Relaxed surfaces of SrPd6Sn4 (P-6m2)

Miller indices refer to the conventional cell with roughly a = 7.6 Å, c = 4.2 Å. A slab's termination, or an adsorbate's site, needn't be the most stable one. Unless it was free, the lattice is the bulk crystal's, which may come from another functional.

A (20-21) slab (24 Pd, 16 Sn and 4 Sr atoms), relaxed in PBEsol with the first 22 atoms held:
44
Lattice="7.6033 0 0 3.8016 10.6901 0 0 0 24.757" pbc="T T F"
Sn 3.802 1.965 10.294
Pd 7.603 9.959 10.324
Pd 3.802 6.939 10.769
Pd 2.342 4.143 10.927
Pd 5.261 4.143 10.927
Sr 7.603 6.634 11.158
Pd 1.473 1.137 11.353
Pd 6.131 1.137 11.353
Sn 5.395 9.078 11.451
Sn 9.811 9.078 11.451
Sn 7.603 3.405 11.87
Pd 3.802 2.586 12.918
Sn 3.802 5.282 12.887
Pd 3.802 10.256 13.362
Pd 5.261 7.46 13.52
Pd 9.946 7.46 13.52
Sr 7.603 9.951 13.752
Pd 6.131 4.454 13.947
Pd 9.076 4.454 13.947
Sn 1.594 1.705 14.044
Sn 6.009 1.705 14.044
Sn 7.603 6.723 14.463
Sn 7.603 9.392 7.648
Pd 7.603 6.824 8.154
Pd 3.802 3.57 8.318
Pd 2.361 0.83 8.421
Pd 5.242 0.83 8.421
Sr 7.603 3.284 8.452
Sn 2.333 5.779 8.712
Sn 5.271 5.779 8.712
Pd 5.35 8.51 8.871
Pd 9.857 8.51 8.871
Sn 0 0 9.13
Pd 3.802 5.897 15.543
Sn 3.802 8.631 15.563
Pd 7.603 2.928 15.837
Pd 1.571 0.001 16.014
Pd 6.032 0.001 16.014
Sr 3.802 2.595 16.396
Pd 6.141 7.793 16.356
Pd 9.065 7.793 16.356
Sn 6.092 5.093 16.677
Sn 9.114 5.093 16.677
Sn 7.603 9.861 17.154

A (20-21) slab (48 Pd, 32 Sn and 8 Sr atoms), relaxed in PBEsol with the first 34 atoms held:
88
Lattice="11.346 0 0 -5.0952 14.3275 0 0 0 25.7745" pbc="T T F"
Pd 1.163 4.448 11.342
Sn 3.703 5.352 11.311
Pd -1.385 11.612 11.342
Sn 1.156 12.516 11.311
Pd 8.389 7.018 11.786
Pd 5.842 14.182 11.786
Pd 7.813 0.293 11.944
Pd 6.244 4.706 11.944
Pd 5.266 7.456 11.944
Pd 3.696 11.87 11.944
Sr 9.376 3.334 12.176
Sr 6.829 10.498 12.176
Pd 4.69 0.105 12.37
Pd 3.703 2.88 12.37
Pd 2.142 7.269 12.37
Pd 1.156 10.044 12.37
Sn 1.072 2.073 12.468
Sn -0.407 6.233 12.468
Sn -1.475 9.237 12.468
Sn -2.955 13.397 12.468
Sn 6.334 2.252 12.887
Sn 3.786 9.416 12.887
Pd 4.288 5.56 13.935
Sn 6.829 6.463 13.905
Pd 1.74 12.724 13.935
Sn 4.281 13.627 13.905
Pd 2.716 0.966 14.38
Pd 0.169 8.13 14.38
Pd -0.407 1.404 14.538
Pd -1.977 5.818 14.538
Pd -2.955 8.568 14.538
Pd -4.524 12.982 14.538
Sr 1.156 4.446 14.769
Sr -1.392 11.61 14.769
Sn 0.193 0.073 7.841
Sn 0.642 4.29 8.646
Sn -1.872 11.409 8.655
Pd 9.573 3.403 9.14
Pd 7.037 10.569 9.147
Pd 5.217 5.895 9.334
Pd 2.654 13.034 9.319
Pd 3.116 3.623 9.432
Pd 2.162 6.34 9.44
Pd 0.602 10.775 9.437
Pd -0.376 13.489 9.424
Sr 6.178 2.28 9.459
Sr 3.667 9.297 9.468
Sn 7.796 5.243 9.736
Sn 6.806 8.022 9.736
Sn 9.267 0.874 9.765
Pd 0.566 1.837 9.836
Sn 5.199 12.335 9.763
Pd -3.495 13.257 9.834
Pd -0.961 6.087 9.885
Pd -1.996 9 9.887
Sn 3.16 1.118 10.157
Sn 0.577 8.274 10.16
Pd 5.289 8.36 14.941
Pd 4.262 11.18 14.943
Pd 7.81 1.169 14.959
Sn 4.238 3.183 15.022
Pd 6.822 4.031 14.96
Sn 2.746 7.37 15.033
Sn 5.263 0.174 15.083
Sn 1.643 10.354 15.087
Sn 9.377 3.327 15.368
Sn 6.841 10.508 15.403
Sn 1.142 0.47 16.603
Pd 7.372 6.667 16.555
Sn -1.373 7.524 16.6
Pd 4.836 13.817 16.553
Pd 5.865 2.103 16.863
Pd 3.337 9.243 16.857
Pd 2.887 2.382 17.024
Pd 1.179 7.103 17.021
Pd 0.009 9.741 17.029
Pd -1.478 13.935 17.03
Pd -0.522 2.365 17.306
Pd -1.417 5.001 17.289
Pd -2.966 9.495 17.301
Pd -3.952 12.26 17.304
Sr 4.266 5.533 17.392
Sr 1.712 12.719 17.442
Sn 8.399 1.382 17.707
Sn 7.415 4.243 17.715
Sn 5.865 8.546 17.691
Sn 4.849 11.398 17.679
Sn -1.533 11.557 18.148

A (10-11) slab (18 Pd, 12 Sn and 3 Sr atoms), relaxed in PBEsol with the first 14 atoms held:
33
Lattice="7.6033 0 0 3.8016 7.8159 0 0 0 25.9084" pbc="T T F"
Sn 7.603 1.255 11.114
Pd 3.802 4.954 11.247
Sr 7.603 4.537 11.514
Pd 3.802 0.134 11.83
Sn 5.395 6.745 12.601
Sn 9.811 6.745 12.601
Sn 3.802 2.688 12.696
Pd 1.473 1.555 13.421
Pd 6.131 1.555 13.421
Pd 2.342 4.532 14.016
Pd 5.261 4.532 14.016
Sn 7.603 3.523 14.661
Pd 3.802 7.222 14.795
Sr 7.603 6.806 15.061
Pd 3.802 2.76 8.015
Sr 7.603 2.183 8.059
Pd 7.603 5.732 8.701
Sn 2.306 4.652 8.938
Sn 5.298 4.652 8.938
Sn 3.802 0.443 9.095
Pd 5.305 7.163 9.951
Pd 9.902 7.163 9.951
Pd 2.315 2.334 10.441
Pd 5.288 2.334 10.441
Pd 3.802 2.336 15.328
Sn 1.582 1.222 16.295
Sn 6.021 1.222 16.295
Sn 3.802 4.831 16.293
Pd 6.156 3.821 16.814
Pd 9.05 3.821 16.814
Pd 5.413 6.615 17.214
Pd 9.793 6.615 17.214
Sn 7.603 5.584 18.192

A (10-10) slab (24 Pd, 16 Sn and 4 Sr atoms), relaxed in PBEsol with the first 14 atoms held:
44
Lattice="7.6033 0 0 0 8.4215 0 0 0 28.5693" pbc="T T F"
Sn 1.594 2.105 13.01
Sn 6.009 2.105 13.01
Sn 1.594 6.316 13.01
Sn 6.009 6.316 13.01
Pd 0 0 13.79
Pd 0 4.211 13.79
Sr 3.802 0 14.285
Sr 3.802 4.211 14.285
Pd 1.459 2.105 15.637
Pd 6.144 2.105 15.637
Pd 1.459 6.316 15.637
Pd 6.144 6.316 15.637
Sn 0 0 16.48
Sn 0 4.211 16.48
Sr 0 0 8.197
Pd 2.315 2.065 9.307
Pd 5.288 2.065 9.307
Pd 2.315 6.356 9.307
Pd 5.288 6.356 9.307
Sn 3.802 4.211 9.372
Sn 3.802 0 9.757
Sn 0 2.418 10.354
Sn 0 6.004 10.354
Pd 1.448 0 11.243
Pd 6.156 0 11.243
Pd 1.808 4.211 11.307
Pd 5.796 4.211 11.307
Pd 3.802 2.089 11.632
Pd 3.802 6.332 11.632
Sn 3.802 2.122 16.866
Sn 3.802 6.3 16.866
Pd 2.318 0 17.711
Pd 5.285 0 17.711
Pd 2.303 4.211 17.758
Pd 5.3 4.211 17.758
Pd 0 2.111 18.181
Pd 0 6.31 18.181
Sn 2.21 2.046 19.65
Sn 5.394 2.046 19.65
Sn 2.21 6.376 19.65
Sn 5.394 6.376 19.65
Pd 3.802 0 20.044
Pd 3.802 4.211 20.07
Sr 0 4.211 20.593

A (0001) slab (18 Pd, 12 Sn and 3 Sr atoms), relaxed in PBEsol with the first 11 atoms held:
33
Lattice="7.6033 0 0 -3.8016 6.5846 0 0 0 25.9268" pbc="T T F"
Sr 0 0 11.911
Pd 3.802 0.494 11.911
Pd 2.329 3.045 11.911
Pd 5.274 3.045 11.911
Sn 0 4.39 11.911
Sn 2.208 1.275 14.016
Sn 5.395 1.275 14.016
Pd 0 2.705 14.016
Sn 3.802 4.035 14.016
Pd -1.459 5.232 14.016
Pd 1.459 5.232 14.016
Sn 0 4.39 7.541
Sr 0 0 7.574
Pd 3.802 0.507 7.911
Pd 2.34 3.039 7.911
Pd 5.264 3.039 7.911
Pd 0 2.717 9.75
Pd -1.449 5.226 9.75
Pd 1.449 5.226 9.75
Sn 2.179 1.258 9.842
Sn 5.424 1.258 9.842
Sn 3.802 4.068 9.842
Sn 0 4.39 16.053
Sr 0 0 16.241
Pd 3.802 0.526 16.156
Pd 2.357 3.029 16.156
Pd 5.247 3.029 16.156
Pd 0 2.639 17.973
Pd -1.516 5.265 17.973
Pd 1.516 5.265 17.973
Sn 2.269 1.31 18.395
Sn 5.334 1.31 18.395
Sn 3.802 3.965 18.395

A (11-22) slab (36 Pd, 24 Sn and 6 Sr atoms), relaxed in PBEsol:
66
Lattice="8.6914 0 0 0 13.1693 0 0 0 26.8785" pbc="T T F"
Sn 8.566 5.241 7.849
Pd 4.096 10.151 8.055
Pd 8.485 7.828 8.165
Sn 2.02 8.887 8.837
Sn 6.438 9.281 8.793
Sr 1.833 12.749 8.884
Pd 2.001 6.237 9.127
Pd 6.643 4.051 9.157
Sn 5.261 11.927 9.477
Sn 4.426 5.341 9.646
Pd 5.202 1.318 9.745
Pd 0.76 3.651 9.752
Pd 4.355 7.982 10.017
Pd 0.017 10.078 10.143
Sn 3.066 2.598 10.406
Sn 7.517 2.065 10.595
Sr 7.346 6.661 10.667
Pd 3.156 10.565 10.714
Pd 7.504 12.605 10.822
Pd 1.766 8.022 11.462
Pd 6.094 10.112 11.475
Sn 1.669 5.374 11.596
Pd 1.123 1.321 11.749
Pd 5.374 3.548 11.663
Sn 1.182 11.831 11.926
Sr 4.175 0.04 12.346
Pd 4.13 6.094 12.385
Pd 8.412 3.835 12.48
Sn 4.048 8.786 12.563
Sn 8.376 9.122 12.651
Pd 2.833 3.427 13.068
Pd 7.222 1.309 13.188
Sn 7.041 11.854 13.386
Sn 6.485 5.269 13.493
Pd 6.304 7.893 13.69
Pd 2.001 10.012 13.81
Sn 5.149 2.537 14.227
Sn 0.786 2.202 14.316
Pd 5.114 10.419 14.398
Sr 0.659 6.625 14.533
Pd 0.705 12.679 14.493
Sn 3.652 5.246 14.952
Pd 3.711 7.905 15.13
Pd 8.152 10.133 15.216
Sn 3.165 11.958 15.283
Pd 3.068 1.438 15.417
Pd 7.431 3.527 15.403
Pd 6.021 6.021 16.057
Sr 6.18 0.076 16.212
Pd 1.678 3.98 16.165
Sn 6.009 8.65 16.283
Sn 1.768 9.182 16.473
Pd 4.817 3.493 16.736
Pd 0.479 1.397 16.862
Pd 8.323 7.903 17.133
Pd 4.074 10.236 17.127
Sn 0.409 11.925 17.233
Sn 8.264 5.343 17.402
Pd 6.882 10.636 17.722
Pd 2.833 12.821 17.751
Sn 2.814 2.302 18.042
Sr 3.002 6.165 17.994
Sn 7.088 2.697 18.086
Pd 5.041 1.243 18.713
Pd 0.738 3.566 18.823
Sn 4.96 11.826 19.03

A (11-20) slab (18 Pd, 12 Sn and 3 Sr atoms), relaxed in PBEsol:
33
Lattice="4.2107 0 0 0 13.1693 0 0 0 26.1909" pbc="T T F"
Sn 2.105 11.816 7.597
Pd 2.105 1.177 8.083
Pd 0 10.263 8.1
Sn 0 2.355 9.099
Sr 0 6.342 9.132
Sn 2.105 9.071 9.198
Pd 2.105 3.86 9.448
Pd 0 12.777 9.371
Pd 2.105 1.369 10.797
Sn 2.105 11.877 10.834
Pd 0 10.145 10.851
Sn 2.105 5.367 11.519
Pd 0 3.53 11.603
Pd 2.105 7.988 11.594
Sr 0 0.036 13.095
Sn 2.105 2.625 13.095
Pd 0 6.089 13.095
Sn 0 8.758 13.095
Pd 2.105 10.494 13.095
Pd 0 3.53 14.588
Pd 2.105 7.988 14.597
Sn 2.105 5.367 14.672
Pd 0 10.145 15.339
Pd 2.105 1.369 15.394
Sn 2.105 11.877 15.357
Pd 2.105 3.86 16.743
Pd 0 12.777 16.82
Sn 2.105 9.071 16.993
Sn 0 2.355 17.092
Sr 0 6.342 17.059
Pd 2.105 1.177 18.108
Pd 0 10.263 18.09
Sn 2.105 11.816 18.593

A (30-31) slab (36 Pd, 24 Sn and 6 Sr atoms), relaxed in PBEsol with the first 26 atoms held:
66
Lattice="7.6033 0 0 3.8016 14.2454 0 0 0 27.078" pbc="T T F"
Sn 5.395 13.658 11.435
Sn 9.811 13.658 11.435
Sn 3.802 6.453 11.593
Sr 7.603 11.202 11.593
Pd 2.342 8.71 11.819
Pd 5.261 8.71 11.819
Pd 3.802 3.807 12.114
Pd 6.131 5.832 12.785
Pd 9.076 5.832 12.785
Sn 7.603 8.156 12.88
Pd 7.603 0.919 13.1
Sn 1.594 3.146 13.382
Sn 6.009 3.146 13.382
Sr 3.802 0.69 13.539
Sn 3.802 10.187 13.539
Pd 5.261 12.444 13.765
Pd 9.946 12.444 13.765
Pd 3.802 7.541 14.06
Pd 6.131 9.566 14.731
Pd 9.076 9.566 14.731
Sn 7.603 11.89 14.827
Pd 7.603 4.653 15.047
Sn 6.009 6.88 15.328
Sn 9.197 6.88 15.328
Sr 3.802 4.424 15.485
Sn 3.802 13.921 15.485
Sn 7.603 13.192 7.742
Pd 2.375 1.107 8.166
Pd 5.228 1.107 8.166
Pd 7.604 10.766 8.622
Sn 7.603 0.634 8.938
Pd 5.311 12.596 9.03
Pd 9.895 12.596 9.03
Pd 3.8 7.645 9.338
Sn 5.261 9.897 9.374
Sn 9.948 9.899 9.374
Sn 3.802 2.893 9.472
Sr 7.607 7.417 9.529
Pd 2.347 5.045 9.956
Pd 5.257 5.045 9.956
Pd 3.802 0.195 10.306
Pd 1.511 2.095 10.832
Pd 6.093 2.095 10.831
Sn 7.604 4.359 10.847
Pd 3.802 11.406 11.22
Pd 1.425 1.955 15.694
Pd 6.179 1.955 15.694
Pd 3.802 11.207 16.065
Pd 6.092 13.309 16.593
Pd 9.114 13.31 16.593
Sn 3.801 1.316 16.674
Pd 7.603 8.309 16.914
Sn 9.108 10.549 17.359
Sn 6.097 10.55 17.361
Sn 7.604 3.541 17.498
Sr 3.802 8.119 17.465
Pd 1.548 5.655 17.62
Pd 6.056 5.656 17.621
Pd 7.603 0.871 17.96
Pd 2.373 2.864 18.329
Pd 5.23 2.866 18.328
Pd 7.604 12.387 18.676
Sn 3.801 5.023 18.862
Sr 3.799 12.252 19.035
Sn 2.301 0.345 19.224
Sn 5.3 0.348 19.225

A (11-21) slab (24 Pd, 16 Sn and 4 Sr atoms), relaxed in PBEsol with the first 19 atoms held:
44
Lattice="8.6914 0 0 -1.2857 8.5958 0 0 0 25.9216" pbc="T T F"
Pd 7.149 4.154 10.84
Sn 3.169 7.584 10.84
Pd 5.368 1.566 11.157
Pd 8.426 1.763 11.923
Sn 0.38 8.576 12.023
Pd 2.792 2.483 12.25
Sn 0.754 4.238 12.25
Sr 6.12 7.103 12.25
Sn 5.1 3.967 12.478
Pd 3.051 5.613 12.578
Pd 4.08 0.07 13.343
Sn 6.494 1.356 13.661
Pd 0.498 6.522 13.661
Pd 7.408 3.933 13.979
Pd 1.774 4.131 14.745
Sn 3.706 2.348 14.844
Sr 0.754 0.875 15.072
Pd 4.832 4.851 15.072
Sn 2.794 6.606 15.072
Pd 7.355 3.962 8.006
Sn 0.96 5.414 7.96
Pd 5.148 1.714 8.297
Pd 2.085 7.816 8.542
Sn 7.071 6.279 9.098
Sr 4.141 4.701 9.18
Pd 5.136 7.994 9.204
Sn 7.495 1.802 9.405
Pd 0.742 0.054 9.544
Sn 2.921 1.625 9.579
Pd 1.016 3.384 9.731
Pd 0.737 6.27 10.608
Sn 7.125 6.317 15.267
Pd 5.071 8.008 15.389
Pd 6.087 2.458 16.201
Pd 3.761 0.291 16.535
Sn -0.201 3.769 16.539
Pd 0.779 6.266 16.711
Pd 3.879 6.462 17.464
Sn 5.849 4.755 17.717
Pd 6.788 7.259 17.7
Pd 8.416 1.507 17.847
Sn 6.034 0.38 17.947
Sr 2.798 3.322 17.862
Sn 0.453 8.447 18.178

A (10-12) slab (36 Pd, 24 Sn and 6 Sr atoms), relaxed in PBEsol with the first 26 atoms held:
66
Lattice="7.6033 0 0 0 13.8261 0 0 0 28.3592" pbc="T T F"
Sr 3.802 8.837 11.861
Pd 2.342 0.635 12.273
Pd 5.261 0.635 12.273
Sn 0 6.746 12.53
Sn 0 13.321 12.638
Pd 2.329 5.465 12.939
Pd 5.274 5.465 12.939
Pd 3.802 12.054 13.043
Sn 1.594 10.692 13.478
Sn 6.009 10.692 13.478
Pd 3.802 3.036 13.716
Sr 0 2.565 13.867
Pd 1.459 8.19 14.279
Pd 6.144 8.19 14.279
Sn 3.802 0.474 14.535
Sn 3.802 7.049 14.643
Pd 1.473 13.019 14.945
Pd 6.131 13.019 14.945
Pd 0 5.782 15.048
Sn 2.208 4.42 15.484
Sn 5.395 4.42 15.484
Pd 0 10.59 15.721
Sr 3.802 10.119 15.872
Pd 2.342 1.918 16.284
Pd 5.261 1.918 16.284
Sn 0 8.028 16.54
Sr 3.802 7.398 7.949
Pd 0 7.902 8.044
Sn 0 5.327 8.46
Pd 2.361 4.291 9.173
Pd 5.243 4.291 9.173
Sn 1.488 9.587 9.4
Sn 6.115 9.587 9.4
Pd 3.802 10.727 9.475
Sr 0 1.241 9.761
Pd 3.802 1.931 9.885
Pd 1.469 6.981 10.257
Pd 6.134 6.981 10.257
Sn 3.802 13.142 10.38
Sn 3.802 5.833 10.734
Pd 0 4.517 11.033
Pd 1.528 11.772 11.024
Pd 6.075 11.772 11.024
Sn 2.166 3.139 11.538
Sn 5.437 3.139 11.538
Pd 0 9.293 11.742
Sn 0 0.768 16.558
Pd 2.349 6.757 16.963
Pd 5.254 6.757 16.963
Pd 3.802 13.321 17.021
Pd 3.802 4.364 17.728
Sn 1.595 11.983 17.661
Sn 6.008 11.983 17.661
Sr 0 3.985 17.912
Pd 1.514 9.419 18.092
Pd 6.089 9.419 18.092
Sn 3.802 1.704 18.563
Pd 1.438 0.589 18.76
Pd 6.165 0.589 18.76
Sn 3.802 8.364 18.813
Pd 0 6.988 18.906
Sn 2.284 5.847 19.624
Sn 5.32 5.847 19.624
Pd 2.199 3.224 19.904
Pd 5.405 3.224 19.904
Sn 0 1.939 20.548
